Relaxed point defects in Nb3TiO6 (R-3)

Each is one defect in a periodic cell, named by the atoms that it adds and removes. Nearby atoms may have rearranged, and its site needn't be the most stable one. Unless it was free, the lattice is the bulk crystal's, which may come from another functional.

One O vacancy (Nb24O47Ti8, charge +1, atomic moments summing to 0.6 μB), loosely relaxed in r2SCAN:
79
Lattice="0 9.1499 4.8063 7.924 -4.5749 4.8063 7.924 4.5749 -4.8063" pbc="T T T"
O 8.885 3.392 -2.27
O 6.474 4.446 -2.265
Nb 10.19 6.73 -1.161
Nb 8.624 1.49 -1.118
Nb 4.923 5.544 -1.12
Ti 7.88 4.489 -0.796
O 9.474 5.116 -0.054
O 5.179 1.16 -0.007
O 13.121 1.178 0.001
O 2.399 1.789 -0.002
O 10.307 1.787 0.006
O 4.344 3.909 -0.02
O 12.221 3.906 -0.021
O 6.718 5.712 0.008
O 9.13 8.051 -0.022
O 6.341 8.677 -0.012
O 8.285 10.774 0.006
O 7.572 2.918 0.07
Ti 3.976 2.305 0.85
Ti 11.872 2.302 0.874
Ti 7.908 9.159 0.873
Nb 1.72 0.117 1.113
Nb 9.572 0.139 1.129
Nb 14.877 1.351 1.11
Nb 3.275 5.367 1.113
Nb 11.17 5.367 1.11
Nb 5.602 7.033 1.112
Nb 10.912 8.201 1.12
Nb 7.257 12.233 1.123
Nb 6.955 1.303 1.152
O 3.357 0.857 2.298
O 11.303 0.864 2.298
O 5.492 2.484 2.292
O 13.427 2.503 2.284
O 3.023 3.521 2.28
O 10.943 3.517 2.289
O 7.332 7.733 2.288
O 9.466 9.352 2.305
O 6.995 10.392 2.311
O 8.859 -1.24 2.511
O 6.381 -0.238 2.525
O 8.513 1.41 2.522
O 4.906 5.637 2.501
O 12.804 5.633 2.497
O 2.427 6.649 2.496
O 10.339 6.654 2.502
O 4.549 8.286 2.508
O 12.469 8.287 2.507
Nb 8.63 -3.08 3.685
Nb 4.903 0.934 3.675
Nb 10.242 2.133 3.688
Nb 4.649 3.787 3.667
Nb 12.569 3.795 3.682
Nb 0.948 7.796 3.668
Nb 8.878 7.799 3.684
Nb 6.279 8.989 3.686
Nb 14.21 8.998 3.693
Ti 7.929 -0.004 3.949
Ti 3.981 6.835 3.921
Ti 11.892 6.864 3.944
O 9.507 0.487 4.811
O 6.693 1.105 4.81
O 9.13 3.45 4.794
O 6.331 4.075 4.802
O 3.594 5.234 4.805
O 11.521 5.247 4.81
O 8.278 6.182 4.79
O 5.538 7.342 4.808
O 13.465 7.363 4.833
O 2.734 7.963 4.78
O 10.67 7.975 4.813
O 7.605 -1.62 4.856
Ti 7.922 4.573 5.667
Nb 5.597 2.435 5.924
Nb 10.926 3.631 5.924
Nb 7.234 7.632 5.931
O 7.322 3.144 7.103
O 9.453 4.776 7.094
O 6.993 5.799 7.114

One O vacancy (Nb24O47Ti8, charge -1, atomic moments summing to 0.9 μB), loosely relaxed in r2SCAN:
79
Lattice="0 9.1499 4.8063 7.924 -4.5749 4.8063 7.924 4.5749 -4.8063" pbc="T T T"
O 8.881 3.327 -2.28
O 6.415 4.395 -2.264
Nb 10.201 6.685 -1.167
Nb 8.616 1.484 -1.114
Nb 4.922 5.537 -1.118
Ti 7.891 4.546 -0.868
O 5.192 1.165 -0.005
O 13.101 1.176 -0.005
O 2.423 1.786 -0.036
O 10.31 1.783 0.004
O 7.595 2.926 0.035
O 4.334 3.913 -0.016
O 12.229 3.906 -0.014
O 9.485 5.093 -0.038
O 6.716 5.712 0.002
O 9.12 8.03 -0.045
O 6.335 8.667 -0.002
O 8.285 10.763 -0.001
Ti 3.952 2.292 0.845
Ti 11.908 2.275 0.865
Ti 7.931 9.153 0.864
Nb 9.568 0.148 1.123
Nb 6.965 1.322 1.128
Nb 3.276 5.37 1.116
Nb 11.183 5.366 1.096
Nb 5.598 7.028 1.12
Nb 10.915 8.184 1.1
Nb 7.251 12.233 1.123
Nb 1.636 0.154 1.16
Nb 14.946 1.337 1.156
O 3.367 0.845 2.288
O 11.299 0.863 2.3
O 5.497 2.488 2.296
O 13.432 2.501 2.298
O 3.015 3.511 2.273
O 10.943 3.528 2.3
O 7.337 7.718 2.295
O 9.462 9.341 2.289
O 6.989 10.379 2.307
O 8.863 -1.231 2.521
O 6.384 -0.215 2.518
O 8.517 1.422 2.509
O 4.902 5.626 2.5
O 12.809 5.638 2.498
O 10.339 6.65 2.497
O 2.42 6.656 2.505
O 4.554 8.29 2.509
O 12.466 8.295 2.506
Nb 8.62 -3.082 3.707
Nb 4.905 0.948 3.678
Nb 10.246 2.136 3.686
Nb 4.629 3.777 3.677
Nb 12.564 3.792 3.686
Nb 0.953 7.82 3.702
Nb 8.884 7.8 3.688
Nb 6.292 8.986 3.69
Nb 14.219 9.009 3.711
Ti 3.964 6.866 3.944
Ti 11.9 6.863 3.937
Ti 7.915 -0.013 3.951
O 7.578 -1.601 4.844
O 9.505 0.506 4.812
O 6.69 1.118 4.818
O 9.13 3.456 4.796
O 6.332 4.088 4.792
O 3.594 5.231 4.802
O 11.519 5.25 4.816
O 8.284 6.184 4.797
O 5.547 7.342 4.818
O 13.458 7.355 4.826
O 2.756 7.97 4.792
O 10.671 7.974 4.813
Ti 7.913 4.57 5.673
Nb 5.589 2.45 5.919
Nb 10.922 3.631 5.93
Nb 7.244 7.643 5.932
O 7.329 3.163 7.101
O 9.45 4.782 7.102
O 6.993 5.809 7.115

One interstitial Ti atom (Nb24O48Ti9, charge +2), loosely relaxed in r2SCAN:
81
Lattice="0 9.1499 4.8063 7.924 -4.5749 4.8063 7.924 4.5749 -4.8063" pbc="T T T"
O 8.899 3.362 -2.292
O 6.383 4.355 -2.294
O 8.519 5.999 -2.285
Nb 8.614 1.508 -1.124
Nb 4.928 5.516 -1.111
Nb 10.24 6.708 -1.129
Ti 7.929 4.584 -0.854
O 13.11 1.147 0.027
O 5.165 1.172 -0.037
O 2.397 1.804 -0.03
O 10.314 1.789 -0.004
O 7.555 2.958 -0.007
O 4.324 3.886 -0.038
O 12.255 3.895 -0.015
O 9.509 5.063 0.011
O 6.715 5.694 0.022
O 9.131 8.027 -0.015
O 6.327 8.662 0.03
O 8.279 10.764 -0.009
Ti 3.965 2.287 0.869
Ti 11.893 2.29 0.867
Ti 7.927 9.143 0.866
Nb 1.676 0.165 1.115
Nb 6.942 1.359 1.115
Nb 14.903 1.357 1.145
Nb 3.276 5.329 1.112
Nb 11.198 5.345 1.094
Nb 5.61 6.998 1.14
Nb 10.918 8.213 1.096
Nb 9.518 0.225 1.155
Nb 7.326 12.232 1.156
O 11.306 0.823 2.296
O 3.383 0.863 2.291
O 5.494 2.498 2.29
O 13.421 2.494 2.322
O 3.026 3.506 2.295
O 10.96 3.511 2.307
O 7.338 7.721 2.318
O 9.452 9.349 2.302
O 6.952 10.388 2.299
O 8.879 -1.231 2.509
O 6.389 -0.207 2.52
O 8.484 1.446 2.516
O 4.901 5.627 2.516
O 12.841 5.609 2.512
O 2.427 6.611 2.516
O 10.328 6.649 2.514
O 4.548 8.297 2.514
O 12.488 8.308 2.515
Nb 8.611 -3.072 3.695
Nb 4.922 0.937 3.675
Nb 10.235 2.127 3.683
Nb 4.656 3.786 3.677
Nb 12.58 3.755 3.701
Ti 11.886 6.857 3.704
Nb 0.97 7.8 3.679
Nb 8.857 7.814 3.697
Nb 6.28 8.986 3.696
Nb 14.227 9.01 3.7
Ti 7.916 -0.007 3.953
Ti 3.972 6.851 3.952
O 7.563 -1.616 4.828
O 9.508 0.479 4.797
O 6.709 1.121 4.82
O 9.144 3.461 4.799
O 6.351 4.09 4.795
O 3.6 5.239 4.819
O 8.301 6.205 4.833
O 5.543 7.345 4.823
O 2.758 7.988 4.8
O 11.615 5.272 5.012
O 13.396 7.412 5.012
O 10.655 7.891 5.007
Ti 7.92 4.578 5.674
Nb 5.622 2.445 5.901
Nb 7.221 7.653 5.949
Nb 10.894 3.546 5.963
Ti 11.886 6.859 6.039
O 7.336 3.157 7.108
O 9.493 4.807 7.103
O 6.986 5.799 7.129

One interstitial Ti atom (Nb24O48Ti9, charge +4), loosely relaxed in r2SCAN:
81
Lattice="0 9.1499 4.8063 7.924 -4.5749 4.8063 7.924 4.5749 -4.8063" pbc="T T T"
O 6.015 4.231 -2.509
O 8.773 3.368 -2.272
O 8.416 5.928 -2.265
Nb 8.605 1.494 -1.121
Nb 10.232 6.722 -1.137
Nb 4.947 5.515 -1.038
Ti 8.026 4.566 -0.769
O 12.275 3.895 -0.076
O 5.161 1.154 -0.027
O 2.361 1.793 0.013
O 10.298 1.785 0.038
O 7.547 2.94 0.007
O 4.291 3.893 -0.007
O 6.71 5.643 0.011
O 9.151 7.994 0.022
O 6.348 8.627 0.026
O 8.283 10.725 -0.026
O 12.956 0.937 0.133
O 9.54 5.056 0.058
Ti 3.957 2.27 0.858
Ti 11.802 2.457 0.899
Ti 7.944 9.102 0.882
Nb 1.651 0.143 1.111
Nb 6.929 1.348 1.119
Nb 14.891 1.336 1.107
Nb 11.23 5.352 1.121
Nb 10.956 8.216 1.126
Nb 7.312 12.14 1.106
Ti 12.315 -0.502 1.162
Nb 9.476 0.183 1.164
Nb 3.257 5.337 1.158
Nb 5.634 6.985 1.182
O 11.291 0.708 2.329
O 3.346 0.852 2.299
O 13.355 2.434 2.287
O 5.478 2.491 2.277
O 3.017 3.51 2.318
O 10.934 3.487 2.301
O 7.375 7.709 2.336
O 9.484 9.345 2.322
O 7.001 10.35 2.296
O 8.849 -1.242 2.517
O 6.376 -0.225 2.5
O 8.477 1.422 2.529
O 4.9 5.613 2.528
O 12.865 5.599 2.514
O 2.442 6.631 2.529
O 10.382 6.643 2.536
O 12.513 8.239 2.516
O 4.562 8.269 2.531
Nb 4.93 0.94 3.637
Nb 14.28 8.942 3.615
Nb 8.633 -3.097 3.674
Nb 10.211 2.106 3.734
Nb 4.668 3.782 3.684
Nb 12.612 3.753 3.718
Nb 0.995 7.766 3.675
Nb 8.895 7.801 3.708
Nb 6.277 8.979 3.689
Ti 11.877 6.683 3.806
Ti 7.91 -0.03 3.951
Ti 3.969 6.848 3.97
O 7.494 -1.668 4.789
O 9.497 0.46 4.819
O 6.702 1.086 4.812
O 9.17 3.434 4.801
O 6.369 4.072 4.799
O 3.62 5.225 4.832
O 11.512 5.219 4.838
O 8.335 6.194 4.827
O 5.553 7.334 4.816
O 2.751 7.964 4.842
O 13.382 7.364 4.908
O 10.795 8 4.915
Ti 7.952 4.574 5.658
Nb 5.652 2.436 5.898
Nb 7.209 7.624 5.944
Nb 10.946 3.609 5.963
O 7.371 3.114 7.091
O 9.478 4.764 7.106
O 6.989 5.776 7.102

One interstitial Ti atom (Nb24O48Ti9, charge +1, atomic moments summing to 2.7 μB), loosely relaxed in r2SCAN:
81
Lattice="0 9.1499 4.8063 7.924 -4.5749 4.8063 7.924 4.5749 -4.8063" pbc="T T T"
O 8.882 3.358 -2.293
O 6.38 4.359 -2.286
O 8.517 5.999 -2.288
Nb 8.618 1.505 -1.122
Nb 4.93 5.531 -1.115
Nb 10.248 6.703 -1.122
Ti 7.927 4.573 -0.857
O 5.171 1.183 -0.051
O 13.101 1.158 0.015
O 2.402 1.793 -0.047
O 10.31 1.795 0
O 7.557 2.955 0.004
O 4.309 3.89 -0.049
O 12.25 3.903 -0.015
O 9.508 5.061 0.007
O 6.716 5.694 0.019
O 9.139 8.026 -0.014
O 6.342 8.661 0.018
O 8.284 10.764 -0.006
Ti 3.963 2.286 0.866
Ti 11.891 2.292 0.867
Ti 7.927 9.145 0.866
Nb 1.654 0.16 1.114
Nb 9.532 0.183 1.13
Nb 6.957 1.345 1.118
Nb 14.897 1.346 1.135
Nb 3.272 5.344 1.125
Nb 11.198 5.351 1.102
Nb 5.612 7.008 1.134
Nb 10.922 8.205 1.102
Nb 7.285 12.238 1.131
O 11.304 0.824 2.293
O 3.378 0.862 2.283
O 5.494 2.496 2.282
O 13.424 2.5 2.31
O 3.026 3.505 2.291
O 10.955 3.512 2.306
O 7.344 7.719 2.311
O 9.457 9.351 2.3
O 6.955 10.388 2.297
O 8.875 -1.238 2.519
O 6.39 -0.21 2.518
O 8.496 1.429 2.517
O 4.902 5.63 2.513
O 12.834 5.619 2.505
O 2.431 6.633 2.521
O 10.338 6.652 2.512
O 4.555 8.297 2.523
O 12.488 8.302 2.51
Nb 8.597 -3.079 3.694
Nb 4.921 0.943 3.675
Nb 10.235 2.128 3.686
Nb 4.652 3.784 3.678
Nb 12.573 3.778 3.702
Nb 0.964 7.8 3.684
Nb 8.879 7.816 3.704
Nb 6.294 8.979 3.697
Nb 14.223 8.994 3.712
Ti 11.891 6.859 3.766
Ti 7.924 -0.004 3.95
Ti 3.964 6.856 3.951
O 7.562 -1.617 4.828
O 9.507 0.481 4.808
O 6.708 1.12 4.815
O 9.141 3.456 4.804
O 6.347 4.085 4.795
O 3.603 5.238 4.818
O 8.294 6.194 4.82
O 5.544 7.345 4.821
O 2.754 7.986 4.812
O 11.611 5.275 4.95
O 13.402 7.404 4.943
O 10.662 7.897 4.944
Ti 7.92 4.577 5.672
Nb 5.613 2.446 5.903
Nb 10.919 3.582 5.943
Nb 7.229 7.648 5.942
Ti 11.888 6.862 6.312
O 7.334 3.153 7.108
O 9.488 4.804 7.101
O 6.981 5.797 7.122

One interstitial Ti atom (Nb24O48Ti9, charge +3, atomic moments summing to 0.9 μB), loosely relaxed in r2SCAN:
81
Lattice="0 9.1499 4.8063 7.924 -4.5749 4.8063 7.924 4.5749 -4.8063" pbc="T T T"
O 6.052 4.233 -2.482
O 8.79 3.36 -2.273
O 8.428 5.938 -2.263
Nb 8.602 1.489 -1.114
Nb 10.235 6.711 -1.127
Nb 4.932 5.526 -1.039
Ti 8.023 4.564 -0.775
O 12.262 3.888 -0.057
O 5.158 1.148 -0.026
O 2.364 1.794 0.011
O 10.286 1.793 0.037
O 7.542 2.942 0.008
O 4.296 3.889 -0.006
O 6.71 5.645 0.009
O 9.142 7.993 0.02
O 6.345 8.633 0.024
O 8.295 10.726 -0.026
O 12.988 1.009 0.091
O 9.531 5.053 0.064
Ti 3.957 2.268 0.862
Ti 11.819 2.404 0.892
Ti 7.936 9.112 0.88
Nb 1.65 0.144 1.114
Nb 6.931 1.337 1.117
Nb 14.888 1.322 1.105
Nb 3.262 5.342 1.15
Nb 11.23 5.349 1.119
Nb 10.947 8.207 1.123
Nb 7.306 12.156 1.099
Ti 12.345 -0.537 1.175
Nb 9.495 0.184 1.163
Nb 5.622 6.991 1.167
O 11.285 0.757 2.338
O 3.352 0.851 2.301
O 13.376 2.443 2.305
O 5.478 2.487 2.281
O 3.013 3.506 2.316
O 10.948 3.496 2.302
O 7.372 7.703 2.336
O 9.477 9.343 2.319
O 7.001 10.351 2.297
O 8.853 -1.24 2.516
O 6.376 -0.227 2.511
O 8.479 1.421 2.525
O 4.9 5.614 2.528
O 12.859 5.596 2.507
O 2.44 6.632 2.528
O 10.375 6.636 2.532
O 12.5 8.244 2.508
O 4.561 8.27 2.531
Nb 14.247 8.946 3.648
Nb 8.624 -3.094 3.681
Nb 4.922 0.939 3.657
Nb 10.225 2.113 3.72
Nb 4.655 3.775 3.688
Nb 12.598 3.752 3.719
Nb 0.992 7.773 3.675
Nb 8.897 7.803 3.715
Nb 6.284 8.974 3.695
Ti 11.882 6.693 3.817
Ti 7.909 -0.035 3.955
Ti 3.968 6.847 3.967
O 7.506 -1.664 4.803
O 9.498 0.466 4.816
O 6.705 1.09 4.815
O 9.161 3.431 4.804
O 6.361 4.073 4.795
O 3.61 5.227 4.832
O 11.501 5.216 4.833
O 8.33 6.191 4.826
O 5.553 7.328 4.816
O 13.422 7.305 4.849
O 2.754 7.968 4.838
O 10.797 8.005 4.896
Ti 7.94 4.569 5.663
Nb 5.639 2.434 5.902
Nb 7.219 7.628 5.94
Nb 10.943 3.607 5.957
O 7.361 3.125 7.091
O 9.473 4.766 7.107
O 6.984 5.772 7.106

One interstitial Nb atom (Nb25O48Ti8, charge +1, atomic moments summing to 1.8 μB), loosely relaxed in r2SCAN:
81
Lattice="0 9.1499 4.8063 7.924 -4.5749 4.8063 7.924 4.5749 -4.8063" pbc="T T T"
O 8.867 3.346 -2.326
O 6.358 4.331 -2.306
O 8.507 5.99 -2.312
Nb 3.966 2.283 -1.522
Nb 8.626 1.498 -1.145
Nb 4.943 5.573 -1.146
Nb 10.24 6.704 -1.129
Ti 7.93 4.569 -0.874
O 5.212 1.198 -0.132
O 2.401 1.745 -0.134
O 4.274 3.912 -0.138
O 13.087 1.15 -0.013
O 10.308 1.804 -0.022
O 7.554 2.947 -0.026
O 12.251 3.904 -0.029
O 9.504 5.062 -0.006
O 6.717 5.702 -0.007
O 9.143 8.026 -0.028
O 6.341 8.678 -0.009
O 8.294 10.759 -0.029
Ti 11.888 2.296 0.847
Ti 7.933 9.146 0.846
Ti 3.964 2.287 0.997
Nb 1.624 0.149 1.092
Nb 9.571 0.168 1.102
Nb 6.982 1.324 1.094
Nb 14.879 1.339 1.11
Nb 3.288 5.384 1.089
Nb 11.2 5.358 1.108
Nb 5.61 7.028 1.106
Nb 10.929 8.208 1.111
Nb 7.251 12.216 1.1
O 3.357 0.837 2.283
O 11.302 0.853 2.282
O 5.525 2.49 2.284
O 13.421 2.524 2.274
O 3.016 3.541 2.285
O 10.948 3.519 2.281
O 7.364 7.707 2.272
O 9.464 9.355 2.279
O 6.981 10.377 2.284
O 8.909 -1.241 2.498
O 6.404 -0.213 2.495
O 8.512 1.426 2.485
O 4.899 5.643 2.491
O 12.826 5.639 2.497
O 2.429 6.649 2.483
O 10.359 6.649 2.501
O 4.54 8.33 2.5
O 12.47 8.283 2.501
Nb 8.554 -3.087 3.661
Nb 4.925 0.94 3.678
Nb 10.239 2.141 3.66
Nb 4.651 3.789 3.681
Nb 12.57 3.808 3.682
Nb 0.954 7.791 3.659
Nb 8.905 7.793 3.679
Nb 6.319 8.946 3.658
Nb 14.186 8.978 3.68
Ti 7.927 0.001 3.933
Ti 3.962 6.857 3.932
Ti 11.888 6.86 3.918
O 7.555 -1.619 4.801
O 9.519 0.485 4.777
O 6.714 1.118 4.805
O 9.134 3.449 4.779
O 6.344 4.082 4.78
O 3.602 5.246 4.805
O 11.528 5.265 4.839
O 8.309 6.183 4.796
O 5.55 7.341 4.796
O 13.451 7.339 4.834
O 2.747 7.993 4.781
O 10.691 7.972 4.838
Ti 7.918 4.567 5.654
Nb 5.61 2.44 5.915
Nb 10.92 3.622 5.907
Nb 7.248 7.635 5.915
O 7.334 3.144 7.084
O 9.466 4.785 7.088
O 6.961 5.782 7.083

One interstitial Nb atom (Nb25O48Ti8, charge +3), loosely relaxed in r2SCAN:
81
Lattice="0 9.1499 4.8063 7.924 -4.5749 4.8063 7.924 4.5749 -4.8063" pbc="T T T"
O 8.913 3.366 -2.289
O 6.376 4.345 -2.303
O 8.515 5.998 -2.284
Nb 8.613 1.512 -1.127
Nb 4.931 5.505 -1.115
Nb 10.234 6.709 -1.133
Ti 7.931 4.588 -0.85
O 13.111 1.137 0.029
O 5.162 1.178 -0.045
O 2.399 1.805 -0.033
O 10.312 1.789 -0.008
O 7.55 2.958 -0.016
O 4.321 3.882 -0.045
O 12.257 3.895 -0.011
O 9.506 5.065 0.017
O 6.711 5.693 0.021
O 9.129 8.023 -0.011
O 6.317 8.666 0.032
O 8.283 10.765 -0.014
Ti 3.964 2.287 0.871
Ti 11.892 2.286 0.86
Ti 7.923 9.146 0.859
Nb 1.688 0.168 1.114
Nb 6.934 1.369 1.112
Nb 14.905 1.357 1.146
Nb 3.27 5.316 1.114
Nb 11.194 5.338 1.091
Nb 5.613 6.996 1.144
Nb 10.913 8.22 1.094
Nb 9.499 0.245 1.162
Nb 7.356 12.234 1.162
O 11.309 0.802 2.286
O 3.384 0.863 2.292
O 5.492 2.497 2.291
O 13.422 2.486 2.321
O 3.027 3.503 2.296
O 10.962 3.504 2.304
O 7.333 7.727 2.319
O 9.446 9.351 2.3
O 6.937 10.395 2.291
O 8.889 -1.234 2.501
O 6.391 -0.207 2.52
O 8.473 1.455 2.517
O 4.901 5.63 2.515
O 12.836 5.619 2.527
O 2.424 6.599 2.518
O 10.337 6.648 2.531
O 4.546 8.31 2.505
O 12.482 8.302 2.531
Nb 8.616 -3.066 3.696
Nb 4.923 0.931 3.671
Nb 10.23 2.122 3.678
Nb 12.585 3.738 3.689
Nb 4.661 3.791 3.671
Ti 11.887 6.857 3.681
Nb 0.976 7.797 3.675
Nb 8.841 7.82 3.688
Nb 6.273 8.99 3.696
Nb 14.24 9.024 3.689
Ti 7.908 -0.008 3.958
Ti 3.975 6.846 3.957
O 7.563 -1.618 4.828
O 9.509 0.476 4.786
O 6.707 1.117 4.828
O 9.146 3.46 4.795
O 6.351 4.094 4.797
O 3.604 5.24 4.825
O 8.309 6.213 4.836
O 5.544 7.348 4.822
O 2.76 7.992 4.791
O 11.603 5.256 5.014
O 13.416 7.408 5.023
O 10.646 7.904 5.016
Ti 7.924 4.58 5.666
Nb 5.631 2.448 5.898
Nb 10.884 3.52 5.97
Nb 7.218 7.654 5.95
Nb 11.883 6.855 6.121
O 7.343 3.165 7.104
O 9.51 4.823 7.095
O 6.993 5.803 7.129

One interstitial Nb atom (Nb25O48Ti8, charge -1), loosely relaxed in r2SCAN:
81
Lattice="0 9.1499 4.8063 7.924 -4.5749 4.8063 7.924 4.5749 -4.8063" pbc="T T T"
O 8.858 3.339 -2.314
O 6.342 4.335 -2.3
O 8.497 5.986 -2.293
Nb 3.951 2.284 -1.412
Nb 4.942 5.607 -1.151
Nb 8.618 1.486 -1.144
Nb 10.248 6.694 -1.127
Ti 7.917 4.567 -0.857
O 5.237 1.233 -0.191
O 2.398 1.709 -0.174
O 4.239 3.924 -0.191
O 13.083 1.153 -0.023
O 10.307 1.803 -0.03
O 7.554 2.944 -0.021
O 12.241 3.908 -0.044
O 9.509 5.07 0.004
O 6.721 5.695 0.01
O 9.153 8.028 -0.044
O 6.353 8.676 -0.026
O 8.294 10.759 -0.029
Ti 11.88 2.288 0.834
Ti 7.932 9.146 0.834
Ti 3.96 2.288 0.998
Nb 1.594 0.15 1.097
Nb 9.557 0.161 1.102
Nb 6.989 1.301 1.098
Nb 14.872 1.334 1.111
Nb 3.308 5.405 1.095
Nb 11.211 5.363 1.102
Nb 5.606 7.038 1.114
Nb 10.929 8.194 1.101
Nb 7.246 12.226 1.101
O 3.366 0.829 2.269
O 11.304 0.847 2.273
O 5.525 2.496 2.271
O 13.418 2.54 2.253
O 3.012 3.538 2.27
O 10.945 3.523 2.269
O 7.378 7.71 2.253
O 9.47 9.35 2.268
O 6.974 10.378 2.274
O 8.92 -1.258 2.511
O 6.416 -0.219 2.518
O 8.519 1.422 2.498
O 12.829 5.639 2.495
O 4.907 5.652 2.518
O 2.434 6.659 2.5
O 10.356 6.65 2.495
O 4.547 8.346 2.511
O 12.473 8.283 2.496
Nb 8.522 -3.109 3.659
Nb 4.936 0.944 3.679
Nb 10.253 2.143 3.664
Nb 4.644 3.788 3.685
Nb 12.564 3.808 3.682
Nb 0.948 7.801 3.67
Nb 8.907 7.803 3.685
Nb 6.349 8.935 3.658
Nb 14.194 8.967 3.682
Ti 3.964 6.869 3.948
Ti 11.886 6.863 3.925
Ti 7.943 -0.011 3.951
O 7.566 -1.613 4.824
O 9.525 0.485 4.786
O 6.704 1.113 4.814
O 9.13 3.447 4.774
O 6.341 4.075 4.775
O 3.612 5.239 4.817
O 11.523 5.266 4.829
O 8.303 6.176 4.785
O 5.54 7.345 4.814
O 13.448 7.333 4.839
O 2.744 8 4.786
O 10.697 7.979 4.83
Ti 7.928 4.568 5.646
Nb 5.605 2.444 5.909
Nb 10.928 3.616 5.904
Nb 7.256 7.64 5.915
O 7.334 3.136 7.079
O 9.471 4.786 7.087
O 6.943 5.778 7.067

One interstitial Nb atom (Nb25O48Ti8, charge +2, atomic moments summing to 0.9 μB), loosely relaxed in r2SCAN:
81
Lattice="0 9.1499 4.8063 7.924 -4.5749 4.8063 7.924 4.5749 -4.8063" pbc="T T T"
O 8.897 3.364 -2.291
O 6.38 4.351 -2.3
O 8.515 6 -2.286
Nb 8.604 1.508 -1.127
Nb 4.932 5.514 -1.117
Nb 10.241 6.704 -1.123
Ti 7.931 4.583 -0.855
O 13.108 1.145 0.019
O 5.16 1.173 -0.044
O 2.4 1.805 -0.036
O 10.304 1.804 -0.007
O 7.544 2.96 -0.01
O 4.322 3.88 -0.044
O 12.257 3.897 -0.009
O 9.507 5.061 0.017
O 6.713 5.694 0.018
O 9.137 8.024 -0.009
O 6.327 8.658 0.02
O 8.288 10.764 -0.011
Ti 3.964 2.285 0.876
Ti 11.89 2.29 0.858
Ti 7.923 9.141 0.858
Nb 1.668 0.166 1.109
Nb 9.521 0.222 1.141
Nb 6.943 1.355 1.11
Nb 14.904 1.351 1.134
Nb 3.277 5.33 1.115
Nb 11.197 5.347 1.107
Nb 5.612 6.998 1.14
Nb 10.922 8.213 1.109
Nb 7.321 12.235 1.14
O 11.312 0.798 2.287
O 3.381 0.859 2.292
O 5.494 2.493 2.293
O 13.423 2.492 2.316
O 3.028 3.504 2.298
O 10.958 3.497 2.299
O 7.336 7.722 2.309
O 9.447 9.358 2.294
O 6.942 10.39 2.289
O 8.904 -1.242 2.5
O 6.396 -0.211 2.52
O 8.483 1.443 2.518
O 4.902 5.626 2.518
O 12.827 5.616 2.526
O 2.428 6.614 2.522
O 10.334 6.654 2.521
O 4.546 8.298 2.512
O 12.49 8.298 2.527
Nb 8.607 -3.072 3.699
Nb 4.924 0.934 3.681
Nb 10.238 2.12 3.681
Nb 4.655 3.785 3.685
Nb 12.573 3.752 3.7
Nb 0.969 7.806 3.685
Nb 8.854 7.828 3.693
Nb 6.278 8.983 3.692
Nb 14.236 9.01 3.696
Ti 11.878 6.864 3.76
Ti 7.916 0 3.953
Ti 3.973 6.848 3.954
O 7.562 -1.615 4.822
O 9.512 0.472 4.796
O 6.71 1.116 4.83
O 9.144 3.455 4.797
O 6.349 4.086 4.803
O 3.605 5.24 4.827
O 8.304 6.206 4.825
O 5.548 7.344 4.821
O 2.762 7.993 4.8
O 10.633 7.952 4.927
O 11.6 5.26 4.988
O 13.425 7.387 4.985
Ti 7.923 4.58 5.665
Nb 5.62 2.44 5.917
Nb 7.228 7.654 5.942
Nb 10.899 3.549 5.956
Nb 11.87 6.884 6.204
O 7.345 3.159 7.104
O 9.505 4.819 7.099
O 6.991 5.8 7.125

One interstitial O atom (Nb24O49Ti8, charge -2), loosely relaxed in r2SCAN:
81
Lattice="0 9.1499 4.8063 7.924 -4.5749 4.8063 7.924 4.5749 -4.8063" pbc="T T T"
O 3.97 2.278 -2.31
O 8.853 3.344 -2.275
O 6.385 4.373 -2.28
O 8.491 6.004 -2.288
Nb 10.281 6.735 -1.189
Nb 8.613 1.487 -1.097
Nb 4.94 5.58 -1.117
Ti 7.952 4.588 -0.845
Ti 3.968 2.285 -0.646
O 5.25 1.091 0.009
O 13.077 1.148 -0.002
O 2.29 1.765 0.002
O 10.302 1.802 0.019
O 7.553 2.952 0.017
O 12.269 3.895 0.007
O 4.349 4 0.002
O 6.723 5.719 0.01
O 9.125 8.015 0.009
O 6.344 8.69 0
O 8.297 10.767 0.016
O 9.481 5.082 0.05
Ti 11.888 2.307 0.876
Ti 7.941 9.139 0.876
Nb 9.577 0.137 1.137
Nb 1.637 0.161 1.14
Nb 6.964 1.332 1.143
Nb 14.873 1.325 1.127
Nb 3.286 5.362 1.143
Nb 11.203 5.366 1.102
Nb 5.602 7.04 1.124
Nb 10.933 8.2 1.104
Nb 7.222 12.224 1.139
O 11.299 0.886 2.316
O 13.425 2.533 2.281
O 10.94 3.524 2.306
O 7.371 7.699 2.28
O 9.477 9.36 2.304
O 7.011 10.364 2.32
O 3.263 0.708 2.447
O 5.689 2.478 2.449
O 8.861 -1.241 2.521
O 6.399 -0.235 2.516
O 8.523 1.413 2.535
O 2.947 3.684 2.451
O 4.919 5.65 2.514
O 12.825 5.637 2.497
O 2.434 6.663 2.535
O 10.355 6.65 2.499
O 4.563 8.288 2.524
O 12.472 8.281 2.502
Nb 4.879 0.956 3.611
Nb 4.66 3.738 3.617
Nb 8.548 -3.093 3.692
Nb 10.253 2.134 3.71
Nb 12.567 3.809 3.693
Nb 0.951 7.809 3.709
Nb 8.908 7.803 3.692
Nb 6.329 8.946 3.691
Nb 14.19 8.975 3.694
Ti 11.89 6.86 3.939
Ti 7.898 0.011 3.96
Ti 3.965 6.827 3.962
O 7.538 -1.622 4.818
O 9.514 0.48 4.819
O 9.137 3.442 4.821
O 6.341 4.103 4.821
O 11.482 5.243 4.782
O 8.316 6.177 4.803
O 5.56 7.329 4.812
O 13.49 7.311 4.779
O 2.752 7.991 4.822
O 10.696 8.019 4.782
O 6.707 1.087 4.859
O 3.63 5.256 4.862
Ti 7.911 4.565 5.683
Nb 5.603 2.44 5.908
Nb 10.939 3.643 5.947
Nb 7.263 7.642 5.928
O 7.331 3.132 7.111
O 9.435 4.767 7.121
O 6.95 5.783 7.09
